Relaxed structures: TaNb2WTe8

In TaNb2WTe8, every Nb atom was replaced by V or Mo. Each began in the structure of TaNb2WTe8, and the atoms and the lattice relaxed within its symmetry.

TaNb2WTe8 (Imm2), relaxed in rVV10:
{"group": "Imm2", "cell": {"a": 3.717, "b": 27.606, "c": 6.425}, "sites": [["Nb", "4d", 0, 0.2498, 0.9906], ["Ta", "2a", 0, 0, 0.0086], ["Te", "4d", 0, 0.0634, 0.6578], ["Te", "4d", 0, 0.183, 0.3249], ["Te", "4d", 0, 0.3174, 0.3234], ["Te", "4d", 0, 0.4321, 0.6618], ["W", "2b", 0, 0.5, 0.9789]]}

TaV2WTe8 (Imm2), held on the lattice of TaNb2WTe8, spin-polarized, relaxed in rVV10:
{"group": "Imm2", "cell": {"a": 3.717, "b": 27.606, "c": 6.425}, "sites": [["Ta", "2a", 0, 0, 0.9924], ["Te", "4d", 0, 0.0636, 0.3431], ["Te", "4d", 0, 0.1874, 0.6744], ["Te", "4d", 0, 0.3129, 0.6758], ["Te", "4d", 0, 0.432, 0.3389], ["V", "4d", 0, 0.2498, 0.0085], ["W", "2b", 0, 0.5, 0.0217]]}
